Relaxed point defects in HfSnS3 (Pnma)

Each is one defect in a periodic cell, named by the atoms that it adds and removes. Nearby atoms may have rearranged, and its site needn't be the most stable one. Unless it was free, the lattice is the bulk crystal's, which may come from another functional.

S in place of one Hf atom (Hf11S37Sn12, charge -2), loosely relaxed in r2SCAN+rVV10:
60
Lattice="9.232 3.694 0 0 11.0821 0 0 0 13.8891" pbc="T T T"
S 6.338 8.322 0.05
S 3.517 9.859 -0.001
S 6.183 11.966 0.076
S 6.307 4.78 0.156
Hf 1.596 4.583 0.692
Hf 1.482 8.601 0.822
S 2.201 11.254 0.76
S 0.032 2.801 1.464
S 9.205 10.214 1.497
S 8.707 13.668 1.602
Sn 4.46 2.873 1.945
Sn 4.175 6.544 2.208
S 2.818 11.887 2.664
Sn 4.59 9.919 2.757
S 2.668 4.577 2.93
S 2.472 8.378 3.086
S 6.923 4.639 3.931
S 7.04 8.28 3.969
S 6.898 11.947 3.97
Sn 8.668 13.85 4.284
Sn 8.759 6.399 4.416
Sn 8.738 10.179 4.442
S 4.386 2.739 5.464
S 4.413 6.475 5.493
S 4.422 10.132 5.486
Hf 5.978 4.582 6.293
Hf 6.058 8.259 6.328
Hf 6.009 12.023 6.337
S 1.536 0.914 6.818
S 1.51 4.616 6.867
S 1.51 8.296 6.875
S 7.581 6.415 6.979
S 7.557 10.154 7.011
S 7.533 13.85 7.001
Hf 3.019 2.736 7.604
Hf 3.06 6.441 7.637
Hf 2.975 10.183 7.644
S 4.641 4.597 8.441
S 4.664 8.332 8.429
S 4.638 11.984 8.45
Sn 0.341 8.326 9.331
Sn 0.332 4.61 9.38
Sn 0.204 0.899 9.698
S 2.038 2.754 9.944
S 2.061 6.487 9.939
S 2.075 10.141 9.95
S 6.949 6.461 10.9
S 6.828 10.253 10.922
S 6.48 2.818 11.045
Sn 5.245 8.268 11.403
Sn 4.912 11.944 11.64
Sn 4.901 4.753 11.809
S 0.144 0.854 12.373
S 0.221 4.713 12.394
S 0.166 8.435 12.477
Hf 7.993 6.494 13.232
Hf 7.825 10.2 13.248
Hf 7.751 13.906 13.249
S 3.273 3.103 13.563
S 2.937 6.633 13.82

S in place of one Hf atom (Hf11S37Sn12, charge -4), loosely relaxed in r2SCAN+rVV10:
60
Lattice="9.232 3.694 0 0 11.0821 0 0 0 13.8891" pbc="T T T"
S 6.26 4.662 0.07
S 6.16 11.969 0.082
Hf 1.497 4.524 0.652
Hf 1.476 8.427 0.661
S 8.868 6.738 1.424
S 9.105 10.149 1.394
S 8.801 13.553 1.445
Sn 4.413 2.908 2.027
Sn 4.432 9.99 2.128
Sn 4.143 6.472 2.31
S 1.336 0.896 2.678
S 2.499 4.548 2.94
S 2.473 8.361 2.961
S 3.241 12.017 3.343
S 6.94 8.288 3.914
S 6.874 11.989 3.913
S 7.233 4.631 3.995
Sn 9.055 6.495 4.109
Sn 9.038 13.835 4.107
Sn 8.625 10.17 4.32
S 4.571 2.843 5.517
S 4.545 6.405 5.484
S 4.522 10.103 5.521
Hf 6.251 4.605 6.344
Hf 6.147 8.266 6.271
Hf 6.126 12.018 6.27
S 1.656 0.934 6.837
S 1.65 4.614 6.865
S 1.641 8.288 6.856
S 7.673 10.151 6.967
S 7.664 6.49 7.088
S 7.662 13.801 7.074
Hf 3.196 2.751 7.602
Hf 3.204 6.457 7.624
Hf 3.169 10.172 7.592
S 4.758 8.306 8.444
S 4.756 11.991 8.441
S 4.782 4.617 8.462
Sn 0.419 4.602 9.269
Sn 0.408 8.297 9.254
Sn 0.348 0.912 9.513
S 2.131 2.77 9.92
S 2.127 6.461 9.908
S 2.11 10.133 9.908
S 6.656 6.481 10.896
S 6.57 10.191 10.932
S 6.482 2.711 10.982
Sn 4.903 8.304 11.603
Sn 4.911 4.653 11.656
Sn 4.742 11.957 11.781
S 0.091 0.886 12.302
S 0.129 4.643 12.328
S 0.085 8.312 12.343
Hf 7.844 6.431 13.113
Hf 7.778 13.891 13.133
Hf 7.698 10.141 13.153
S 3.064 2.835 13.744
S 2.963 6.489 13.809
S 3.066 10.092 13.807
S 6.203 8.283 13.885

S in place of one Hf atom (Hf11S37Sn12, charge -1, atomic moments summing to 0.7 μB), relaxed in r2SCAN+rVV10:
60
Lattice="9.232 3.694 0 0 11.0821 0 0 0 13.8891" pbc="T T T"
S 6.276 8.3 0.075
S 3.084 10.107 0.086
S 6.208 11.961 0.119
S 6.3 4.694 0.154
Hf 1.575 4.569 0.663
Hf 1.316 8.27 0.845
S 2.055 11.709 0.868
S 0.003 2.825 1.465
S 9.096 10.083 1.518
S 8.93 13.716 1.554
Sn 4.514 2.916 1.987
Sn 4.205 6.562 2.253
Sn 4.454 9.972 2.631
S 2.755 12.003 2.782
S 2.69 4.581 2.897
S 2.445 8.335 3.075
S 6.971 4.623 3.918
S 7.06 8.312 3.97
S 7.024 11.966 3.963
Sn 8.769 6.431 4.398
Sn 8.727 13.871 4.411
Sn 8.774 10.156 4.619
S 4.444 10.147 5.449
S 4.424 2.743 5.452
S 4.424 6.472 5.469
Hf 6.009 4.608 6.275
Hf 6.061 8.256 6.298
Hf 6.039 12.024 6.291
S 1.551 0.911 6.857
S 1.538 4.608 6.863
S 1.532 8.307 6.866
S 7.592 6.432 6.982
S 7.567 10.142 7.048
S 7.562 13.863 6.997
Hf 3.065 2.74 7.605
Hf 3.084 6.445 7.628
Hf 3.039 10.18 7.627
S 4.674 4.606 8.426
S 4.686 8.319 8.422
S 4.684 11.986 8.427
Sn 0.351 4.589 9.348
Sn 0.348 8.313 9.293
Sn 0.288 0.909 9.607
S 2.092 2.762 9.938
S 2.063 6.468 9.916
S 2.091 10.132 9.924
S 6.858 6.455 10.911
S 6.782 10.21 10.904
S 6.558 2.771 11.012
Sn 5.161 8.272 11.459
Sn 4.973 4.696 11.728
Sn 4.941 11.954 11.664
S 0.139 0.862 12.377
S 0.188 4.664 12.388
S 0.14 8.329 12.453
Hf 7.934 6.46 13.22
Hf 7.758 10.147 13.199
Hf 7.809 13.87 13.228
S 3.277 3.064 13.589
S 2.982 6.62 13.805

S in place of one Hf atom (Hf11S37Sn12, charge -3, atomic moments summing to 0.7 μB), loosely relaxed in r2SCAN+rVV10:
60
Lattice="9.232 3.694 0 0 11.0821 0 0 0 13.8891" pbc="T T T"
S 6.274 4.654 0.103
S 6.248 8.281 0.061
S 6.188 11.979 0.098
Hf 1.521 4.549 0.659
Hf 1.493 8.411 0.675
S 9.125 10.149 1.416
S 8.937 6.699 1.452
S 8.853 13.578 1.465
Sn 4.395 2.893 1.976
Sn 4.41 10.019 2.045
Sn 4.177 6.484 2.305
S 1.314 0.922 2.429
S 2.544 4.554 2.931
S 2.512 8.371 2.952
S 3.114 12.01 3.296
S 7.087 4.627 3.929
S 6.96 8.309 3.91
S 6.936 11.972 3.919
Sn 8.888 6.473 4.193
Sn 8.828 13.823 4.2
Sn 8.7 10.148 4.354
S 4.54 2.803 5.506
S 4.51 6.429 5.472
S 4.519 10.128 5.504
Hf 6.175 4.608 6.319
Hf 6.122 8.273 6.279
Hf 6.109 12.009 6.288
S 1.648 0.922 6.873
S 1.642 4.607 6.861
S 1.632 8.301 6.859
S 7.669 6.468 7
S 7.668 10.144 6.965
S 7.674 13.828 6.987
Hf 3.179 2.747 7.612
Hf 3.183 6.461 7.624
Hf 3.167 10.17 7.603
S 4.778 4.621 8.447
S 4.764 8.297 8.436
S 4.77 11.994 8.447
Sn 0.429 4.59 9.279
Sn 0.426 8.308 9.284
Sn 0.381 0.905 9.555
S 2.155 2.772 9.943
S 2.124 6.455 9.915
S 2.151 10.129 9.934
S 6.667 6.48 10.926
S 6.52 2.731 10.981
S 6.579 10.17 10.956
Sn 4.922 4.645 11.689
Sn 4.911 8.3 11.685
Sn 4.791 11.972 11.765
S 0.121 0.886 12.341
S 0.137 4.64 12.342
S 0.1 8.312 12.352
Hf 7.86 6.423 13.115
Hf 7.794 13.891 13.138
Hf 7.73 10.147 13.161
S 3.07 2.854 13.711
S 2.988 6.491 13.798
S 3.061 10.094 13.763

S in place of one Sn atom (Hf12S37Sn11, charge +2), loosely relaxed in r2SCAN+rVV10:
60
Lattice="9.232 3.694 0 0 11.0821 0 0 0 13.8891" pbc="T T T"
S 6.261 4.613 0.102
S 6.273 8.316 0.083
S 6.281 11.988 0.096
Hf 1.517 0.91 0.689
Hf 1.541 4.615 0.691
Hf 1.523 8.305 0.697
S 9.14 6.463 1.48
S 9.155 10.142 1.477
S 9.136 13.848 1.484
Sn 4.255 2.754 2.251
Sn 4.241 6.47 2.306
Sn 4.242 10.152 2.265
S 2.555 4.598 2.961
S 2.527 8.316 2.972
S 2.541 12.001 2.958
S 6.96 4.609 3.934
S 7.032 8.332 3.961
S 7.089 11.994 3.971
Sn 8.732 6.447 4.424
Sn 8.828 10.145 4.539
Sn 8.761 13.894 4.491
S 4.428 2.735 5.456
S 4.414 6.47 5.501
S 4.455 10.17 5.456
Hf 6.038 4.642 6.253
Hf 6.062 8.26 6.261
Hf 6.128 12.016 6.284
S 1.541 4.553 6.919
S 1.548 8.362 6.897
S 7.584 6.443 7.009
S 7.591 13.885 7.021
S 7.618 10.139 7.052
S 1.425 0.915 7.212
Hf 3.247 2.843 7.575
Hf 2.997 6.456 7.643
Hf 3.255 10.084 7.564
S 4.717 12 8.419
S 4.668 4.63 8.467
S 4.675 8.294 8.467
S 1.023 0.915 9.331
Sn 0.163 4.587 9.324
Sn 0.164 8.342 9.27
S 1.899 6.471 9.9
S 2.079 2.575 9.975
S 2.079 10.335 9.971
S 6.736 2.786 10.913
S 6.72 6.445 10.913
S 6.81 10.144 10.891
Sn 5.02 4.608 11.642
Sn 5.057 8.314 11.601
Sn 5.085 11.99 11.603
S 0.169 0.922 12.39
S 0.181 4.592 12.383
S 0.176 8.322 12.389
Hf 7.798 6.453 13.174
Hf 7.826 10.153 13.185
Hf 7.801 13.851 13.175
S 3.044 2.757 13.751
S 3.055 6.465 13.771
S 3.039 10.152 13.764

S in place of one Sn atom (Hf12S37Sn11, charge +1, atomic moments summing to 0.7 μB), relaxed in r2SCAN+rVV10:
60
Lattice="9.232 3.694 0 0 11.0821 0 0 0 13.8891" pbc="T T T"
S 6.253 4.609 0.11
S 6.258 8.326 0.1
S 6.256 11.977 0.098
Hf 1.524 0.912 0.746
Hf 1.515 4.606 0.701
Hf 1.511 8.304 0.702
S 9.137 6.459 1.513
S 9.143 10.145 1.502
S 9.139 13.845 1.513
Sn 4.264 2.768 2.302
Sn 4.259 10.144 2.314
Sn 4.249 6.461 2.357
S 2.54 4.601 2.979
S 2.532 8.309 2.985
S 2.565 12.001 2.996
S 7.062 4.625 4.013
S 7.052 8.312 4.008
S 7.104 12.002 3.971
Sn 8.785 6.473 4.576
Sn 8.813 10.141 4.562
Sn 8.807 13.875 4.609
S 4.529 2.778 5.399
S 4.537 10.145 5.404
S 4.458 6.455 5.514
Hf 6.072 4.635 6.323
Hf 6.057 8.264 6.315
Hf 6.128 12.013 6.263
S 1.626 0.92 6.633
S 1.518 4.594 6.842
S 1.53 8.328 6.814
S 7.606 6.456 7.092
S 7.625 10.152 7.088
S 7.617 13.861 7.082
Hf 3.109 2.712 7.404
Hf 3.113 10.216 7.411
Hf 3.039 6.456 7.661
S 4.601 4.563 8.439
S 4.602 8.364 8.437
S 4.669 12.008 8.364
Sn 0.158 8.364 9.108
Sn 0.176 4.568 9.167
S 0.853 0.922 9.717
S 2.056 2.573 9.879
S 1.867 6.475 9.856
S 2.048 10.346 9.88
S 6.777 2.781 10.926
S 6.759 6.443 10.924
S 6.791 10.143 10.906
Sn 5.049 4.604 11.589
Sn 5.065 8.298 11.579
Sn 5.089 12 11.569
S 0.168 4.592 12.411
S 0.169 8.32 12.417
S 0.148 0.919 12.485
Hf 7.784 6.471 13.228
Hf 7.834 10.152 13.201
Hf 7.792 13.831 13.231
S 3.038 2.757 13.787
S 3.048 6.458 13.812
S 3.038 10.153 13.792

Hf in place of one S atom (Hf13S35Sn12, charge +2), loosely relaxed in r2SCAN+rVV10:
60
Lattice="9.232 3.694 0 0 11.0821 0 0 0 13.8891" pbc="T T T"
S 3.073 6.436 0.034
S 6.308 8.32 0.025
S 6.297 4.628 0.13
S 6.279 11.94 0.069
S 3.159 2.672 0.291
Hf 1.502 0.857 0.686
Hf 1.518 8.29 0.67
Hf 1.497 4.588 0.793
S 9.114 6.431 1.471
S 9.148 10.175 1.488
S 9.197 13.866 1.571
Sn 4.422 10.21 1.842
Sn 4.326 6.332 2.418
Sn 3.379 2.152 2.856
S 2.592 8.49 2.99
S 2.461 4.627 3.1
S 7.032 4.696 3.913
S 7.089 8.405 3.894
S 7.084 12.073 3.932
Hf 2.291 10.792 4.033
Sn 8.818 6.54 4.423
Sn 8.855 10.22 4.513
Sn 8.591 13.94 4.551
S 4.47 10.286 5.323
S 4.484 6.534 5.432
S 4.574 2.875 5.478
Hf 6.119 8.336 6.194
S 1.821 0.948 6.313
Hf 6.061 4.738 6.28
Hf 6.12 12.114 6.301
S 1.592 8.39 6.734
S 1.598 4.686 6.768
S 7.659 6.562 6.965
S 7.592 10.216 6.975
S 7.696 13.957 6.994
Hf 3.149 2.872 7.535
Hf 3.105 6.548 7.604
Hf 3.115 10.222 7.586
S 4.721 8.418 8.333
S 4.706 4.688 8.417
S 4.708 12.056 8.388
Sn 0.374 4.662 9.172
Sn 0.359 8.36 9.19
Sn 0.193 0.963 9.642
S 2.034 2.748 9.778
S 2.04 10.257 9.805
S 2.079 6.534 9.862
S 6.756 6.428 10.894
S 6.796 10.163 10.865
S 6.786 2.789 10.957
Sn 5.071 8.314 11.52
Sn 5.068 11.992 11.533
Sn 5.044 4.609 11.64
S 0.189 0.893 12.405
S 0.267 4.583 12.41
S 0.188 8.343 12.406
Hf 7.87 10.127 13.125
Hf 7.822 6.486 13.164
Hf 7.764 13.825 13.238
S 2.956 10.125 13.585

Hf in place of one S atom (Hf13S35Sn12, charge +4), loosely relaxed in r2SCAN+rVV10:
60
Lattice="9.232 3.694 0 0 11.0821 0 0 0 13.8891" pbc="T T T"
S 3.03 6.43 0.018
S 3.016 10.201 0.089
S 6.175 4.536 0.181
S 6.182 8.302 0.211
S 6.211 12.029 0.157
Hf 1.351 0.879 0.722
Hf 1.429 4.619 0.681
Hf 1.491 8.311 0.787
S 9.07 6.487 1.551
S 9.126 10.119 1.556
S 9.08 13.814 1.559
Sn 4.622 2.702 1.864
Sn 4.389 6.588 2.358
Sn 4.221 10.198 2.532
S 2.642 4.597 2.995
S 2.432 1.043 3.114
S 2.566 8.294 3.067
S 6.969 4.484 3.932
S 6.978 8.318 3.919
S 7.176 11.949 4.043
Sn 8.477 6.396 4.393
Sn 8.863 10.069 4.579
Sn 8.853 13.832 4.636
Hf 2.26 2.959 4.693
S 4.475 6.409 5.477
S 4.482 10.139 5.549
S 4.496 2.615 5.551
Hf 6.098 4.629 6.317
Hf 6.045 8.25 6.29
Hf 6.225 11.847 6.367
S 1.698 4.364 6.697
S 1.585 8.32 6.878
S 7.652 6.418 6.991
S 7.689 10.009 7.076
S 7.587 13.834 7.066
Hf 3.033 6.395 7.602
Hf 3.238 9.95 7.769
Hf 3.363 2.766 7.943
S 4.771 4.676 8.483
S 4.739 8.166 8.486
S 4.783 11.907 8.486
Sn 0.65 0.923 8.6
Sn 0.343 8.342 9.345
Sn 0.184 4.504 9.661
S 1.994 6.352 9.847
S 2.082 10.185 9.912
S 2.021 2.701 9.962
S 6.694 2.752 10.959
S 6.647 6.449 11.024
S 6.699 10.106 11.023
Sn 4.947 4.571 11.648
Sn 4.972 11.974 11.607
Sn 4.919 8.3 11.697
S 0.108 0.945 12.472
S 0.075 4.584 12.458
S 0.146 8.265 12.481
Hf 7.809 13.825 13.163
Hf 7.668 6.419 13.272
Hf 7.712 10.167 13.282
S 2.944 2.733 13.783

Hf in place of one S atom (Hf13S35Sn12, charge +6), loosely relaxed in r2SCAN+rVV10:
60
Lattice="9.232 3.694 0 0 11.0821 0 0 0 13.8891" pbc="T T T"
S 3.091 6.42 0.008
S 6.215 4.466 0.1
S 6.244 8.233 0.131
S 6.274 11.921 0.096
Hf 1.401 0.802 0.292
S 3.184 10.15 0.429
Hf 1.572 4.554 0.642
Hf 1.505 8.246 0.686
S 9.226 6.293 1.391
S 9.151 13.878 1.396
S 9.187 10.015 1.477
Sn 4.868 2.706 1.717
Sn 4.313 6.644 2.491
S 2.703 4.359 2.914
S 2.245 8.155 3.145
Sn 2.79 10.581 3.188
S 6.945 8.33 3.727
S 6.993 4.493 3.824
S 7.24 12 3.897
Sn 8.488 6.435 4.105
Sn 8.874 10.065 4.408
Sn 8.837 13.863 4.584
Hf 2.146 3.098 4.997
S 4.515 10.186 5.297
S 4.526 2.715 5.428
S 4.479 6.426 5.409
Hf 6.099 8.276 6.13
Hf 6.143 4.685 6.228
Hf 6.238 11.916 6.202
S 1.765 1.123 6.631
S 1.622 8.308 6.732
S 1.731 4.556 6.795
S 7.697 6.488 6.802
S 7.67 10.066 6.918
S 7.651 13.864 6.956
Hf 3.141 10.143 7.543
Hf 3.202 6.571 7.632
Hf 3.391 2.748 7.934
S 4.771 8.382 8.325
S 4.843 4.693 8.407
S 4.857 11.905 8.372
Sn 0.35 8.302 9.114
Sn 0.296 1.003 9.185
Sn 0.287 4.625 9.649
S 2.018 10.226 9.731
S 2.093 6.469 9.843
S 2.121 2.743 9.974
S 6.68 2.689 10.882
S 6.681 6.364 10.943
S 6.825 10.049 10.925
Sn 5.042 11.85 11.532
Sn 4.922 4.519 11.569
Sn 5.023 8.268 11.6
S 0.091 0.85 12.19
S 0.164 4.504 12.397
S 0.206 8.2 12.406
Hf 7.798 13.689 13.076
Hf 7.682 6.421 13.185
Hf 7.798 10.066 13.205
S 3.068 2.65 13.708

Hf in place of one S atom (Hf13S35Sn12, charge -2), loosely relaxed in r2SCAN+rVV10:
60
Lattice="9.232 3.694 0 0 11.0821 0 0 0 13.8891" pbc="T T T"
S 6.25 4.607 0.049
S 6.227 8.321 0.058
S 6.226 11.979 0.05
Hf 1.41 0.918 0.57
Hf 1.48 4.614 0.725
Hf 1.484 8.29 0.715
S 9.123 6.397 1.507
S 9.091 10.153 1.488
S 9.124 13.886 1.489
Sn 4.149 2.655 2.397
Sn 4.113 10.292 2.413
Sn 4.172 6.451 2.536
S 2.427 4.575 3.022
S 2.435 8.328 3.009
S 7.179 12.029 3.938
S 7.14 4.632 3.967
S 7.215 8.3 3.988
Sn 8.852 6.423 4.706
Sn 8.858 10.175 4.718
Sn 8.804 13.894 4.651
Hf 2.922 12.02 4.826
S 4.405 2.873 5.325
S 4.409 10.095 5.325
S 4.481 6.472 5.482
Hf 5.88 12.018 6.128
Hf 6.019 8.448 6.24
Hf 6.024 4.503 6.253
S 1.624 4.616 6.808
S 1.638 8.325 6.812
S 1.512 0.917 6.897
S 7.563 6.468 6.99
S 7.591 10.221 7.036
S 7.617 13.815 7.001
Hf 3.218 2.691 7.542
Hf 3.228 10.252 7.54
Hf 3.129 6.475 7.632
S 4.735 4.611 8.453
S 4.742 8.32 8.456
S 4.812 12.014 8.468
Sn 0.373 4.586 9.127
Sn 0.38 8.357 9.135
Sn 0.345 0.929 9.533
S 2.101 2.773 9.856
S 2.039 6.464 9.877
S 2.103 10.176 9.861
S 6.807 2.772 10.896
S 6.791 6.452 10.904
S 6.809 10.144 10.869
Sn 5.042 4.601 11.408
Sn 5.045 8.314 11.365
Sn 5.065 11.986 11.374
S 0.171 0.922 12.37
S 0.152 4.593 12.426
S 0.154 8.316 12.417
Hf 7.721 6.508 13.244
Hf 7.81 10.143 13.197
Hf 7.732 13.8 13.238
S 3.004 2.743 13.845
S 3.018 6.446 13.862
S 3.007 10.173 13.854

Hf in place of one S atom (Hf13S35Sn12, charge -4), loosely relaxed in r2SCAN+rVV10:
60
Lattice="9.232 3.694 0 0 11.0821 0 0 0 13.8891" pbc="T T T"
S 6.332 4.618 0.112
S 6.322 8.335 0.111
S 6.349 12.017 0.125
Hf 1.531 0.905 0.716
Hf 1.554 4.638 0.747
Hf 1.629 8.356 0.742
S 9.193 10.185 1.538
S 9.196 6.454 1.568
S 9.204 13.858 1.561
Sn 4.395 2.831 2.25
Sn 4.788 10.099 2.476
Sn 4.31 6.457 2.562
S 2.729 11.985 2.948
S 2.551 4.574 3
S 2.657 8.357 2.983
S 6.701 8.359 3.886
S 6.587 11.973 3.865
S 7.136 4.519 4.023
Sn 8.4 10.238 4.534
Sn 8.904 6.203 4.933
Sn 8.996 14.004 4.964
S 4.155 2.792 5.487
S 4.315 6.403 5.523
S 4.038 10.149 5.509
Hf 2.4 12.031 5.536
Hf 5.756 8.482 6.21
Hf 5.678 11.96 6.19
Hf 5.884 4.438 6.255
S 1.566 4.626 6.945
S 7.357 6.504 6.92
S 1.564 8.261 6.956
S 7.403 10.189 6.98
S 7.437 13.724 7.028
Hf 3.068 6.453 7.73
Hf 3.209 2.746 7.852
Hf 3.178 10.157 7.884
Sn 0.601 0.943 8.137
S 4.77 4.635 8.535
S 4.759 8.268 8.549
S 4.802 11.986 8.644
Sn 0.281 4.564 9.19
Sn 0.27 8.309 9.201
S 1.87 2.663 9.888
S 1.82 10.262 9.88
S 1.986 6.436 9.977
S 6.859 2.78 10.958
S 6.877 6.467 10.959
S 6.837 10.16 10.964
Sn 5.115 8.296 11.445
Sn 5.141 4.626 11.467
Sn 5.107 12.017 11.476
S 0.223 0.941 12.463
S 0.218 4.618 12.466
S 0.235 8.319 12.457
Hf 7.878 6.478 13.299
Hf 7.893 10.172 13.268
Hf 7.906 13.863 13.269
S 3.072 2.785 13.811
S 3.09 10.18 13.818
S 3.102 6.459 13.872

Hf in place of one S atom (Hf13S35Sn12, charge +3, atomic moments summing to 0.6 μB), loosely relaxed in r2SCAN+rVV10:
60
Lattice="9.232 3.694 0 0 11.0821 0 0 0 13.8891" pbc="T T T"
S 3.029 6.424 0.043
S 3.009 10.179 0.078
S 6.214 12.014 0.147
S 6.184 4.543 0.157
S 6.19 8.3 0.203
Hf 1.372 0.869 0.714
Hf 1.442 4.616 0.702
Hf 1.481 8.299 0.777
S 9.066 6.473 1.554
S 9.119 10.113 1.564
S 9.085 13.817 1.565
Sn 4.518 2.701 1.952
Sn 4.323 6.53 2.453
Sn 4.222 10.173 2.546
S 2.604 4.516 3.047
S 2.455 1.025 3.097
S 2.527 8.292 3.076
S 6.968 4.49 3.944
S 6.979 8.338 3.924
S 7.195 11.95 4.057
Sn 8.468 6.407 4.328
Sn 8.875 10.076 4.602
Sn 8.852 13.841 4.655
Hf 2.195 2.855 4.843
S 4.557 2.64 5.501
S 4.467 6.42 5.478
S 4.484 10.144 5.539
Hf 6.081 4.629 6.328
Hf 6.058 8.247 6.3
Hf 6.203 11.877 6.381
S 1.684 4.465 6.706
S 1.594 8.324 6.861
S 7.641 6.419 6.984
S 7.675 10.029 7.084
S 7.585 13.845 7.078
Hf 3.047 6.398 7.625
Hf 3.342 2.797 7.817
Hf 3.24 9.976 7.775
Sn 0.658 0.938 8.482
S 4.765 4.669 8.5
S 4.749 8.194 8.487
S 4.777 11.925 8.489
Sn 0.355 8.34 9.296
Sn 0.217 4.485 9.656
S 2.034 2.675 9.894
S 2.006 6.369 9.873
S 2.049 10.212 9.896
S 6.734 2.758 10.954
S 6.662 6.455 11.017
S 6.723 10.104 11.014
Sn 4.968 4.566 11.602
Sn 5.003 11.981 11.556
Sn 4.943 8.307 11.701
S 0.111 0.939 12.476
S 0.102 4.578 12.467
S 0.149 8.264 12.482
Hf 7.803 13.816 13.19
Hf 7.675 6.417 13.269
Hf 7.723 10.164 13.285
S 2.949 2.737 13.795

Hf in place of one S atom (Hf13S35Sn12, charge +1, atomic moments summing to 0.6 μB), loosely relaxed in r2SCAN+rVV10:
60
Lattice="9.232 3.694 0 0 11.0821 0 0 0 13.8891" pbc="T T T"
S 6.385 8.309 0.065
S 6.373 11.96 0.101
S 3.196 2.713 0.167
S 6.379 4.617 0.179
Hf 1.646 0.887 0.707
Hf 1.629 8.287 0.668
Hf 1.592 4.593 0.788
S 9.198 6.439 1.494
S 9.214 10.19 1.479
S 0.133 10.185 1.656
Sn 4.483 10.22 1.827
Sn 4.38 6.295 2.448
Sn 3.662 2.144 2.821
S 2.707 8.465 2.947
S 2.51 4.624 3.074
Hf 2.128 10.816 3.821
S 6.968 4.703 3.93
S 7.036 8.397 3.881
S 7.037 12.084 3.944
Sn 8.771 6.543 4.415
Sn 8.795 10.216 4.5
Sn 8.535 13.943 4.625
S 4.4 10.288 5.29
S 4.413 6.533 5.431
S 4.51 2.882 5.483
S 1.761 0.951 6.231
Hf 6.018 8.368 6.183
Hf 5.995 4.751 6.298
Hf 6.011 12.092 6.299
S 1.502 8.354 6.729
S 1.522 4.687 6.756
S 7.57 6.579 6.98
S 7.517 10.217 6.977
S 7.584 13.945 7.038
Hf 3.06 2.848 7.521
Hf 3.022 10.221 7.511
Hf 3.048 6.539 7.616
S 4.635 8.428 8.326
S 4.621 4.666 8.423
S 4.609 12.046 8.39
Sn 0.278 4.674 9.123
Sn 0.284 8.359 9.156
Sn 0.093 0.956 9.666
S 1.938 2.763 9.746
S 2.001 6.528 9.85
S 1.963 10.247 9.757
S 6.796 6.413 10.936
S 6.825 10.166 10.883
S 6.859 2.783 11.013
Sn 5.131 8.309 11.596
Sn 5.132 12.003 11.597
Sn 5.104 4.585 11.717
S 0.254 0.892 12.427
S 0.308 4.589 12.422
S 0.26 8.344 12.423
Hf 7.944 10.125 13.141
Hf 7.911 6.474 13.198
Hf 7.892 13.84 13.294
S 3.057 10.124 13.546
S 3.159 6.437 13.883

Hf in place of one S atom (Hf13S35Sn12, charge +5, atomic moments summing to 0.7 μB), loosely relaxed in r2SCAN+rVV10:
60
Lattice="9.232 3.694 0 0 11.0821 0 0 0 13.8891" pbc="T T T"
S 3.086 6.43 0.004
S 6.212 4.471 0.08
S 6.247 8.246 0.123
S 6.268 11.928 0.064
Hf 1.399 0.814 0.31
S 3.173 10.158 0.437
Hf 1.577 4.563 0.664
Hf 1.501 8.252 0.693
S 9.224 6.301 1.409
S 9.144 13.881 1.398
S 9.181 10.025 1.477
Sn 4.853 2.727 1.719
Sn 4.312 6.633 2.488
S 2.718 4.361 2.919
S 2.239 8.14 3.149
Sn 2.758 10.572 3.233
S 7.013 4.494 3.843
S 6.961 8.324 3.75
S 7.24 11.993 3.913
Sn 8.5 6.432 4.155
Sn 8.874 10.07 4.446
Sn 8.839 13.85 4.599
Hf 2.131 3.075 5.041
S 4.506 10.179 5.3
S 4.558 2.716 5.398
S 4.482 6.421 5.404
Hf 6.091 8.274 6.148
Hf 6.126 4.675 6.249
Hf 6.203 11.932 6.221
S 1.729 1.054 6.613
S 1.63 8.308 6.73
S 1.673 4.61 6.802
S 7.68 6.486 6.834
S 7.649 10.071 6.929
S 7.658 13.855 6.958
Hf 3.19 6.544 7.628
Hf 3.143 10.157 7.555
Hf 3.354 2.753 7.778
S 4.764 8.369 8.328
S 4.837 4.677 8.41
S 4.843 11.916 8.391
Sn 0.351 8.289 9.102
Sn 0.33 1.009 9.201
Sn 0.34 4.59 9.621
S 2.022 10.205 9.745
S 2.147 2.734 9.929
S 2.105 6.472 9.851
S 6.713 2.701 10.866
S 6.697 6.368 10.946
S 6.838 10.053 10.912
Sn 5.051 11.864 11.447
Sn 4.931 4.514 11.514
Sn 5.037 8.274 11.58
S 0.1 0.859 12.204
S 0.171 4.507 12.406
S 0.213 8.209 12.407
Hf 7.799 13.693 13.08
Hf 7.694 6.436 13.192
Hf 7.805 10.075 13.198
S 3.065 2.659 13.71
